Relaxed structures from a DFT study of Mn on Ga's site in Ga2O3 (C2/m)

They can include metastable forms and reference structures, such as a clean host or a free molecule. Learned potentials proposed many of the starting structures, and made any amorphous part.

A periodic cell (Ga67MnO102, charge -1, net moment 5 μB), relaxed in DD-r2SCAN (26.5% exact exchange):
170
Lattice="-3.3153 -4.5262 -11.2031 -1.3831 -12.0698 5.6015 -10.7797 6.0349 -5.6015" pbc="T T T"
Ga -13.398 1.506 -15.154
O -12.945 -4.53 -13.4
O -12.953 -1.511 -13.395
O -12.944 1.508 -13.392
Ga -10.097 -3.024 -12.853
Ga -10.097 -0.006 -12.853
O -9.104 -4.528 -12.577
O -9.116 -1.517 -12.564
Ga -13.29 -6.04 -12.248
Ga -13.301 -3.021 -12.247
Ga -13.298 -0.001 -12.242
O -11.417 -6.04 -11.572
O -5.331 -4.524 -11.563
O -11.43 -3.016 -11.57
O -11.428 -0.008 -11.563
O -13.452 -7.547 -10.855
O -7.371 -6.031 -10.855
O -13.464 -4.525 -10.855
O -7.378 -3.024 -10.838
O -13.47 -1.509 -10.848
Ga -11.594 -10.572 -10.174
Ga -11.577 -7.546 -10.161
Ga -5.503 -6.033 -10.154
Ga -11.595 -4.519 -10.178
Ga -5.489 -3.011 -10.17
Ga -11.596 -1.506 -10.169
Ga -11.595 1.51 -10.164
O -9.708 -4.511 -9.877
O -9.679 -7.544 -9.817
O -3.602 -6.036 -9.845
O -9.701 -1.508 -9.841
O -9.708 1.499 -9.831
Ga -8.704 -9.077 -9.558
Ga -8.705 -6.011 -9.561
Ga -8.709 -0.002 -9.558
Ga -8.713 -3.017 -9.549
O -11.941 -12.08 -9.014
O -11.958 -9.07 -9.039
O -5.832 -7.542 -9.003
O -11.958 -6.02 -9.041
O -5.807 -4.512 -9.024
O -11.942 -3.011 -9.019
O -5.831 -1.508 -9.013
O -11.944 0.001 -9.015
O -11.929 3.023 -9.01
O -8.155 -9.212 -7.861
O -8.155 -5.877 -7.864
O -8.262 -12.104 -7.783
O -8.26 -2.984 -7.791
O -8.257 0.008 -7.794
Ga -5.401 -10.566 -7.252
Ga -11.519 -9.065 -7.268
Ga -11.518 -6.024 -7.27
Ga -5.399 -4.523 -7.254
Ga -11.479 -3.013 -7.256
Ga -5.389 -1.507 -7.25
Ga -11.483 0.003 -7.256
Ga -5.391 -13.58 -7.25
Ga -5.393 -7.544 -7.229
Ga -11.478 3.018 -7.249
O -4.402 -12.074 -6.972
O -10.508 -10.563 -6.974
O -4.404 -9.062 -6.978
O -10.615 -7.544 -7.011
O -4.402 -6.026 -6.976
O -10.506 -4.525 -6.98
O -4.403 -3.014 -6.968
O -10.498 -1.502 -6.97
O -10.496 1.508 -6.966
O -10.491 4.524 -6.966
Mn -8.596 -7.544 -6.696
Ga -8.6 -13.589 -6.625
Ga -8.593 -10.571 -6.636
Ga -8.591 -4.518 -6.642
Ga -2.518 -3.02 -6.632
Ga -8.598 -1.498 -6.638
Ga -8.598 1.511 -6.641
O -6.712 -13.593 -5.955
O -6.714 -1.492 -5.961
O -6.719 1.509 -5.958
O -6.696 -10.602 -5.945
O -12.823 -9.07 -5.947
O -6.611 -7.545 -5.867
O -12.82 -6.017 -5.946
O -6.696 -4.487 -5.95
O -8.761 -12.102 -5.238
O -8.738 -9.185 -5.191
O -8.738 -5.904 -5.194
O -2.688 -4.529 -5.242
O -8.758 -2.988 -5.248
O -2.675 -1.505 -5.239
O -8.763 0.006 -5.246
O -8.763 3.011 -5.244
Ga -6.875 -12.067 -4.562
Ga -6.89 -9.05 -4.563
Ga -12.954 -7.544 -4.567
Ga -6.892 -6.039 -4.564
Ga -6.879 -3.019 -4.569
Ga -6.884 -0.001 -4.567
Ga -6.892 3.014 -4.564
O -4.973 -15.085 -4.24
O -4.972 -12.081 -4.23
O -4.984 -9.064 -4.209
O -11.055 -7.546 -4.243
O -4.988 -6.025 -4.211
O -11.086 -4.521 -4.232
O -4.981 -3.003 -4.233
O -11.069 -1.514 -4.246
O -4.989 0.005 -4.233
O -11.072 1.507 -4.244
Ga -10.08 -9.069 -3.959
Ga -4.019 -7.543 -3.952
Ga -10.077 -6.024 -3.961
Ga -10.083 -3.023 -3.962
Ga -10.092 -0.004 -3.956
Ga -10.09 3.015 -3.954
Ga -3.984 -13.583 -3.947
Ga -3.999 -10.567 -3.946
Ga -4.01 -4.519 -3.946
Ga -3.997 -1.499 -3.948
O -7.195 -10.575 -3.395
O -7.252 -7.544 -3.391
O -7.197 -4.51 -3.401
O -7.223 -1.507 -3.416
O -7.233 1.504 -3.413
O -3.539 -13.58 -2.182
O -3.549 -10.563 -2.18
O -9.649 -9.056 -2.187
O -3.554 -7.542 -2.187
O -9.644 -6.034 -2.189
O -3.545 -4.518 -2.187
O -9.632 -3.02 -2.199
O -3.544 -1.506 -2.188
O -3.554 1.503 -2.183
Ga -6.773 -1.511 -1.655
Ga -6.765 -10.561 -1.639
Ga -6.776 -7.541 -1.643
Ga -6.764 -4.523 -1.644
O -5.785 -6.035 -1.359
O -11.869 -4.527 -1.365
O -5.783 -3.011 -1.35
O -5.784 -12.072 -1.349
O -5.789 -9.048 -1.346
Ga -3.896 -12.07 -1.027
Ga -3.896 -9.048 -1.034
Ga -9.98 -7.545 -1.047
Ga -3.892 -6.031 -1.038
Ga -9.972 -4.526 -1.043
Ga -3.888 -3.014 -1.032
Ga -3.892 -0.003 -1.032
O -2.026 -9.046 -0.359
O -8.111 -7.551 -0.36
O -2.024 -6.035 -0.361
O -8.099 -4.525 -0.365
O -2.018 -3.015 -0.351
O -4.058 -4.525 0.349
O -4.069 -10.551 0.368
O -4.064 -7.54 0.367
O -10.147 -6.044 0.35
Ga -2.194 -10.561 1.042
Ga -2.186 -7.549 1.035
Ga -2.193 -4.526 1.05
O -6.393 -6.051 1.335
O -6.382 -9.051 1.369
Ga -5.393 -10.554 1.659
Ga -5.393 -7.542 1.66
O -2.529 -12.075 2.193
O -2.534 -9.053 2.192
O -2.498 -6.048 2.181
Ga -2.074 -12.07 3.953

A periodic cell (Ga67MnO102, charge +1, net moment 3 μB), relaxed in r2SCAN:
170
Lattice="-3.3555 -4.5596 -11.2827 -1.3864 -12.1589 5.6413 -10.8701 6.0794 -5.6413" pbc="T T T"
Ga -13.53 1.519 -15.262
O -13.061 -4.557 -13.482
O -13.057 -1.519 -13.486
O -13.061 1.519 -13.488
Ga -10.18 -3.037 -12.943
Ga -10.178 0.001 -12.945
O -9.183 -1.516 -12.658
O -9.194 -4.56 -12.647
Ga -13.413 -6.075 -12.325
Ga -13.405 -3.038 -12.326
Ga -13.405 0 -12.33
O -11.521 -6.078 -11.631
O -5.397 -4.564 -11.64
O -11.512 -3.042 -11.634
O -11.512 0.005 -11.641
O -13.583 -7.597 -10.918
O -7.451 -6.086 -10.921
O -13.573 -4.559 -10.92
O -7.447 -3.04 -10.928
O -13.567 -1.519 -10.924
Ga -11.683 -10.635 -10.233
Ga -11.699 -7.597 -10.238
Ga -5.558 -6.081 -10.246
Ga -11.682 -4.561 -10.232
Ga -5.567 -3.047 -10.232
Ga -11.678 -1.522 -10.233
Ga -11.683 1.517 -10.236
O -9.786 -7.599 -9.906
O -3.652 -6.081 -9.904
O -9.765 -4.57 -9.874
O -9.767 -1.522 -9.904
O -9.763 1.525 -9.919
Ga -8.784 -9.103 -9.629
Ga -8.785 -6.096 -9.628
Ga -8.775 -3.041 -9.62
Ga -8.781 0 -9.613
O -12.029 -12.152 -9.076
O -12.026 -9.111 -9.067
O -5.928 -7.601 -9.089
O -12.027 -6.085 -9.066
O -5.935 -4.572 -9.072
O -12.029 -3.043 -9.074
O -5.922 -1.525 -9.076
O -12.027 -0.001 -9.077
O -12.034 3.036 -9.08
O -8.306 -12.148 -7.85
O -8.354 -9.036 -7.808
O -8.354 -6.161 -7.807
O -8.308 -3.049 -7.843
O -8.309 0.002 -7.843
Ga -5.445 -13.677 -7.304
Ga -5.441 -10.636 -7.306
Ga -11.565 -9.125 -7.3
Ga -5.436 -7.6 -7.331
Ga -11.566 -6.072 -7.298
Ga -5.444 -4.564 -7.305
Ga -11.566 -3.039 -7.301
Ga -5.449 -1.523 -7.302
Ga -11.565 0 -7.301
Ga -11.569 3.04 -7.305
O -4.456 -12.155 -7.011
O -10.562 -10.634 -7.015
O -4.455 -9.113 -7.009
O -10.526 -7.599 -7.005
O -4.456 -6.085 -7.009
O -10.564 -4.562 -7.012
O -4.458 -3.045 -7.013
O -10.571 -1.521 -7.012
O -10.572 1.522 -7.018
O -10.575 4.561 -7.021
Ga -8.663 -13.684 -6.695
Ga -8.668 -10.659 -6.68
Ga -8.671 -4.538 -6.675
Ga -2.542 -3.04 -6.693
Ga -8.665 -1.514 -6.686
Ga -8.665 1.523 -6.684
Mn -8.673 -7.599 -6.64
O -6.783 -13.673 -6
O -6.796 -10.609 -6.007
O -12.898 -9.111 -6.005
O -6.83 -7.598 -6.049
O -12.899 -6.089 -6.005
O -6.797 -4.589 -6.004
O -6.783 -1.528 -5.995
O -6.78 1.522 -5.997
O -8.833 -12.144 -5.283
O -8.845 -9.051 -5.309
O -8.846 -6.146 -5.308
O -2.701 -4.559 -5.285
O -8.836 -3.054 -5.276
O -2.71 -1.523 -5.285
O -8.833 0 -5.28
O -8.831 3.045 -5.283
Ga -6.951 -12.168 -4.589
Ga -6.929 -9.131 -4.582
Ga -13.088 -7.6 -4.593
Ga -6.929 -6.068 -4.581
Ga -6.949 -3.031 -4.585
Ga -6.948 0.004 -4.588
Ga -6.94 3.043 -4.592
O -5.046 -15.202 -4.265
O -5.046 -12.154 -4.269
O -5.032 -9.115 -4.279
O -11.173 -7.598 -4.279
O -5.03 -6.085 -4.278
O -11.154 -4.562 -4.276
O -5.042 -3.048 -4.267
O -11.165 -1.516 -4.261
O -5.038 -0.001 -4.268
O -11.164 1.522 -4.262
Ga -4.057 -13.679 -3.98
Ga -4.041 -10.64 -3.98
Ga -10.186 -9.109 -3.966
Ga -4.029 -7.601 -3.979
Ga -10.189 -6.086 -3.965
Ga -4.036 -4.561 -3.982
Ga -10.175 -3.036 -3.968
Ga -4.05 -1.524 -3.982
Ga -10.169 0.003 -3.975
Ga -10.167 3.04 -3.978
O -7.283 -7.599 -3.454
O -7.317 -10.634 -3.443
O -7.315 -4.565 -3.439
O -7.302 -1.518 -3.43
O -7.295 1.525 -3.433
O -3.583 -13.68 -2.208
O -3.574 -10.642 -2.209
O -9.691 -9.113 -2.207
O -3.571 -7.602 -2.207
O -9.695 -6.08 -2.206
O -3.577 -4.565 -2.207
O -9.704 -3.038 -2.198
O -3.579 -1.523 -2.208
O -3.571 1.518 -2.21
Ga -6.837 -10.64 -1.664
Ga -6.829 -7.601 -1.666
Ga -6.836 -4.561 -1.661
Ga -6.832 -1.519 -1.657
O -5.844 -12.16 -1.383
O -5.837 -9.122 -1.389
O -5.84 -6.08 -1.378
O -11.967 -4.559 -1.377
O -5.842 -3.043 -1.377
Ga -3.931 -12.161 -1.052
Ga -3.925 -9.124 -1.05
Ga -3.927 -6.084 -1.05
Ga -3.928 -3.043 -1.055
Ga -3.927 -0.001 -1.053
Ga -10.053 -7.597 -1.037
Ga -10.059 -4.558 -1.042
O -2.033 -9.124 -0.359
O -8.159 -7.593 -0.357
O -2.036 -6.079 -0.358
O -8.167 -4.56 -0.352
O -2.039 -3.042 -0.364
O -4.09 -10.645 0.352
O -4.09 -7.601 0.352
O -10.22 -6.075 0.362
O -4.094 -4.559 0.36
Ga -2.204 -10.637 1.046
Ga -2.204 -7.597 1.048
Ga -2.199 -4.561 1.036
O -6.415 -9.117 1.372
O -6.409 -6.068 1.402
Ga -5.427 -10.642 1.657
Ga -5.421 -7.599 1.658
O -2.553 -12.157 2.203
O -2.553 -9.118 2.204
O -2.574 -6.071 2.208
Ga -2.09 -12.159 3.979

A periodic cell (Ga67MnO102, net moment 4 μB), relaxed in r2SCAN:
170
Lattice="-3.3555 -4.5596 -11.2827 -1.3864 -12.1589 5.6413 -10.8701 6.0794 -5.6413" pbc="T T T"
Ga -13.527 1.516 -15.263
O -13.064 -4.558 -13.487
O -13.067 -1.52 -13.487
O -13.062 1.515 -13.488
Ga -10.189 -3.04 -12.94
Ga -10.189 -0.002 -12.939
O -9.191 -4.558 -12.666
O -9.195 -1.521 -12.655
Ga -13.41 -6.08 -12.332
Ga -13.42 -3.038 -12.329
Ga -13.42 -0.002 -12.33
O -11.522 -6.077 -11.643
O -5.388 -4.559 -11.649
O -11.531 -3.035 -11.643
O -11.53 -0.002 -11.64
O -13.568 -7.599 -10.927
O -7.445 -6.074 -10.943
O -13.582 -4.557 -10.924
O -7.446 -3.042 -10.926
O -13.587 -1.519 -10.924
Ga -11.682 -10.636 -10.233
Ga -11.677 -7.593 -10.239
Ga -5.56 -6.078 -10.244
Ga -11.695 -4.551 -10.239
Ga -5.552 -3.041 -10.241
Ga -11.697 -1.517 -10.235
Ga -11.696 1.515 -10.234
O -9.766 -7.583 -9.902
O -3.649 -6.083 -9.912
O -9.79 -4.538 -9.932
O -9.788 -1.515 -9.908
O -9.797 1.507 -9.894
Ga -8.781 -9.108 -9.61
Ga -8.779 -6.048 -9.636
Ga -8.786 -3.03 -9.626
Ga -8.787 -0.002 -9.614
O -12.035 -12.155 -9.074
O -12.025 -9.111 -9.074
O -5.921 -7.6 -9.09
O -12.033 -6.077 -9.078
O -5.891 -4.557 -9.088
O -12.051 -3.035 -9.077
O -5.901 -1.529 -9.074
O -12.058 -0.001 -9.075
O -12.038 3.04 -9.08
O -8.264 -5.973 -7.898
O -8.31 -3.003 -7.856
O -8.318 -12.158 -7.835
O -8.327 -9.126 -7.826
O -8.316 0.012 -7.842
Ga -5.441 -13.681 -7.304
Ga -5.448 -10.643 -7.301
Ga -11.558 -9.119 -7.302
Ga -5.458 -7.602 -7.319
Ga -11.556 -6.068 -7.31
Ga -5.45 -4.562 -7.31
Ga -11.574 -3.03 -7.307
Ga -5.44 -1.525 -7.301
Ga -11.577 0.006 -7.306
Ga -11.572 3.042 -7.306
O -4.449 -12.161 -7.02
O -10.581 -10.643 -7.005
O -4.464 -9.116 -7.016
O -10.54 -7.593 -7.035
O -4.465 -6.086 -7.015
O -10.573 -4.546 -7.022
O -4.449 -3.046 -7.015
O -10.582 -1.511 -7.017
O -10.581 1.522 -7.013
O -10.575 4.56 -7.021
Ga -8.669 -13.683 -6.683
Ga -8.674 -10.65 -6.651
Mn -8.661 -7.588 -6.676
Ga -8.655 -4.531 -6.718
Ga -2.538 -3.041 -6.692
Ga -8.669 -1.505 -6.687
Ga -8.669 1.523 -6.677
O -6.774 -13.685 -5.999
O -6.773 -10.655 -5.99
O -12.899 -9.116 -6.005
O -6.823 -7.607 -6.03
O -12.892 -6.084 -6.008
O -6.776 -4.549 -5.994
O -6.776 -1.512 -5.997
O -6.776 1.52 -5.988
O -8.833 -12.183 -5.271
O -8.833 -6.075 -5.293
O -2.71 -4.558 -5.285
O -8.833 -3.032 -5.289
O -2.698 -1.521 -5.286
O -8.836 0.005 -5.279
O -8.833 3.041 -5.274
O -8.827 -9.229 -5.21
Ga -6.938 -12.172 -4.587
Ga -6.966 -9.149 -4.567
Ga -13.067 -7.603 -4.598
Ga -6.954 -6.068 -4.59
Ga -6.946 -3.033 -4.598
Ga -6.942 0.004 -4.589
Ga -6.942 3.042 -4.587
O -5.026 -15.199 -4.272
O -5.027 -12.166 -4.267
O -5.048 -9.118 -4.271
O -11.151 -7.611 -4.279
O -5.045 -6.081 -4.275
O -11.157 -4.564 -4.271
O -5.036 -3.036 -4.265
O -11.164 -1.523 -4.267
O -5.031 0.003 -4.264
O -11.168 1.518 -4.265
Ga -4.033 -13.682 -3.981
Ga -4.051 -10.637 -3.979
Ga -10.18 -9.141 -3.956
Ga -4.052 -7.601 -3.978
Ga -10.168 -6.086 -3.98
Ga -4.049 -4.56 -3.982
Ga -10.167 -3.042 -3.983
Ga -4.038 -1.518 -3.985
Ga -10.174 -0.002 -3.977
Ga -10.174 3.037 -3.977
O -7.272 -10.668 -3.411
O -7.296 -7.6 -3.443
O -7.304 -4.554 -3.435
O -7.3 -1.517 -3.437
O -7.299 1.522 -3.431
O -3.568 -13.683 -2.207
O -3.578 -10.638 -2.207
O -9.703 -9.118 -2.188
O -3.584 -7.599 -2.205
O -9.699 -6.081 -2.206
O -3.583 -4.562 -2.207
O -9.7 -3.04 -2.209
O -3.569 -1.52 -2.214
O -3.569 1.521 -2.206
Ga -6.832 -7.602 -1.664
Ga -6.829 -4.558 -1.663
Ga -6.83 -1.517 -1.665
Ga -6.819 -10.65 -1.64
O -5.827 -12.17 -1.362
O -5.837 -9.12 -1.371
O -5.841 -6.081 -1.378
O -11.959 -4.56 -1.38
O -5.838 -3.038 -1.377
Ga -3.917 -12.163 -1.051
Ga -3.927 -3.037 -1.053
Ga -3.923 -0.001 -1.054
Ga -3.927 -9.12 -1.045
Ga -10.053 -7.597 -1.039
Ga -3.932 -6.08 -1.044
Ga -10.05 -4.558 -1.049
O -2.038 -9.118 -0.359
O -8.162 -7.598 -0.354
O -2.042 -6.079 -0.358
O -8.161 -4.558 -0.356
O -2.039 -3.041 -0.364
O -4.086 -10.642 0.357
O -4.094 -7.599 0.362
O -10.216 -6.078 0.361
O -4.097 -4.559 0.359
Ga -2.198 -10.639 1.044
Ga -2.205 -7.6 1.049
Ga -2.206 -4.562 1.041
O -6.417 -9.115 1.38
O -6.416 -6.071 1.382
Ga -5.423 -10.636 1.663
Ga -5.426 -7.593 1.674
O -2.544 -12.161 2.198
O -2.553 -9.122 2.205
O -2.56 -6.079 2.207
Ga -2.083 -12.158 3.974

A periodic cell (Ga67MnO102, charge -1, net moment 5 μB), relaxed in r2SCAN:
170
Lattice="-3.3555 -4.5596 -11.2827 -1.3864 -12.1589 5.6413 -10.8701 6.0794 -5.6413" pbc="T T T"
Ga -13.521 1.518 -15.259
O -13.054 -4.564 -13.494
O -13.061 -1.522 -13.49
O -13.053 1.52 -13.486
Ga -10.192 -3.045 -12.947
Ga -10.191 -0.004 -12.947
O -9.19 -4.56 -12.668
O -9.203 -1.527 -12.656
Ga -13.409 -6.085 -12.336
Ga -13.42 -3.044 -12.335
Ga -13.417 -0.001 -12.329
O -11.52 -6.084 -11.652
O -5.387 -4.557 -11.643
O -11.533 -3.038 -11.649
O -11.531 -0.007 -11.642
O -13.57 -7.602 -10.934
O -7.443 -6.075 -10.933
O -13.582 -4.559 -10.934
O -7.45 -3.046 -10.917
O -13.589 -1.52 -10.928
Ga -11.696 -10.649 -10.244
Ga -11.678 -7.602 -10.234
Ga -5.558 -6.078 -10.225
Ga -11.697 -4.553 -10.248
Ga -5.545 -3.034 -10.24
Ga -11.698 -1.517 -10.24
Ga -11.697 1.521 -10.235
O -9.766 -7.6 -9.887
O -3.643 -6.08 -9.912
O -9.795 -4.545 -9.944
O -9.789 -1.519 -9.909
O -9.796 1.511 -9.899
Ga -8.783 -9.144 -9.621
Ga -8.784 -6.055 -9.624
Ga -8.793 -3.039 -9.615
Ga -8.789 -0.001 -9.624
O -12.054 -12.168 -9.078
O -12.068 -9.135 -9.102
O -5.898 -7.598 -9.068
O -12.068 -6.066 -9.104
O -5.873 -4.545 -9.088
O -12.054 -3.034 -9.083
O -5.897 -1.519 -9.077
O -12.056 0.001 -9.08
O -12.043 3.045 -9.074
O -8.224 -9.269 -7.911
O -8.224 -5.932 -7.914
O -8.327 -12.191 -7.838
O -8.325 -3.009 -7.846
O -8.322 0.007 -7.849
Ga -5.442 -13.68 -7.304
Ga -5.452 -10.644 -7.305
Ga -11.613 -9.127 -7.321
Ga -5.446 -7.599 -7.282
Ga -11.612 -6.073 -7.322
Ga -5.45 -4.557 -7.307
Ga -11.577 -3.038 -7.31
Ga -5.44 -1.518 -7.304
Ga -11.581 0.002 -7.309
Ga -11.575 3.04 -7.303
O -10.69 -7.6 -7.058
O -4.446 -12.163 -7.024
O -10.597 -10.639 -7.026
O -4.448 -9.129 -7.029
O -4.446 -6.071 -7.028
O -10.596 -4.56 -7.031
O -4.446 -3.036 -7.019
O -10.588 -1.515 -7.022
O -10.586 1.519 -7.017
O -10.581 4.557 -7.017
Ga -8.675 -13.688 -6.674
Ga -8.669 -10.647 -6.685
Mn -8.667 -7.6 -6.75
Ga -8.667 -4.553 -6.69
Ga -2.546 -3.042 -6.68
Ga -8.674 -1.51 -6.687
Ga -8.673 1.522 -6.69
O -6.772 -13.691 -5.996
O -6.757 -10.677 -5.986
O -12.927 -9.136 -5.987
O -12.925 -6.063 -5.986
O -6.757 -4.523 -5.991
O -6.774 -1.505 -6.001
O -6.778 1.52 -5.998
O -6.677 -7.601 -5.912
O -8.836 -12.189 -5.278
O -2.716 -4.562 -5.281
O -8.833 -3.012 -5.288
O -2.704 -1.516 -5.279
O -8.837 0.005 -5.286
O -8.838 3.034 -5.283
O -8.814 -9.245 -5.234
O -8.813 -5.957 -5.237
Ga -6.934 -12.156 -4.593
Ga -6.95 -9.116 -4.595
Ga -13.059 -7.6 -4.597
Ga -6.952 -6.084 -4.597
Ga -6.938 -3.041 -4.601
Ga -6.943 -0.001 -4.599
Ga -6.951 3.036 -4.595
O -5.017 -15.196 -4.267
O -5.017 -12.17 -4.258
O -11.146 -7.601 -4.27
O -11.177 -4.555 -4.26
O -5.025 -3.026 -4.261
O -11.16 -1.526 -4.274
O -5.033 0.005 -4.261
O -11.162 1.518 -4.272
O -5.03 -9.131 -4.238
O -5.033 -6.069 -4.24
Ga -4.02 -13.683 -3.973
Ga -4.036 -10.645 -3.972
Ga -10.161 -9.135 -3.987
Ga -4.055 -7.599 -3.978
Ga -10.158 -6.069 -3.988
Ga -4.046 -4.553 -3.972
Ga -10.166 -3.045 -3.988
Ga -4.034 -1.511 -3.973
Ga -10.175 -0.004 -3.982
Ga -10.173 3.037 -3.979
O -7.265 -10.653 -3.421
O -7.321 -7.6 -3.417
O -7.268 -4.544 -3.426
O -7.293 -1.518 -3.441
O -7.302 1.515 -3.438
O -3.561 -13.68 -2.197
O -3.57 -10.641 -2.195
O -9.717 -9.123 -2.202
O -3.576 -7.598 -2.203
O -9.712 -6.079 -2.204
O -3.566 -4.552 -2.202
O -9.701 -3.043 -2.214
O -3.566 -1.518 -2.203
O -3.576 1.515 -2.198
Ga -6.819 -10.639 -1.653
Ga -6.831 -7.597 -1.658
Ga -6.818 -4.556 -1.659
Ga -6.827 -1.521 -1.669
O -5.83 -12.161 -1.361
O -5.836 -9.115 -1.358
O -5.832 -6.08 -1.371
O -11.963 -4.56 -1.376
O -5.83 -3.033 -1.363
Ga -10.058 -7.601 -1.056
Ga -10.05 -4.56 -1.052
Ga -3.927 -12.159 -1.036
Ga -3.928 -9.114 -1.043
Ga -3.924 -6.076 -1.046
Ga -3.921 -3.036 -1.04
Ga -3.924 -0.003 -1.04
O -2.041 -9.113 -0.359
O -8.173 -7.607 -0.36
O -2.039 -6.079 -0.361
O -8.162 -4.558 -0.365
O -2.034 -3.037 -0.351
O -4.1 -10.629 0.368
O -4.095 -7.596 0.367
O -10.225 -6.088 0.351
O -4.09 -4.558 0.351
Ga -2.201 -7.604 1.043
Ga -2.208 -10.639 1.051
Ga -2.208 -4.56 1.058
O -6.439 -6.095 1.348
O -6.429 -9.119 1.381
Ga -5.432 -10.632 1.672
Ga -5.433 -7.598 1.674
O -2.556 -12.164 2.208
O -2.56 -9.12 2.208
O -2.524 -6.092 2.196
Ga -2.085 -12.159 3.978
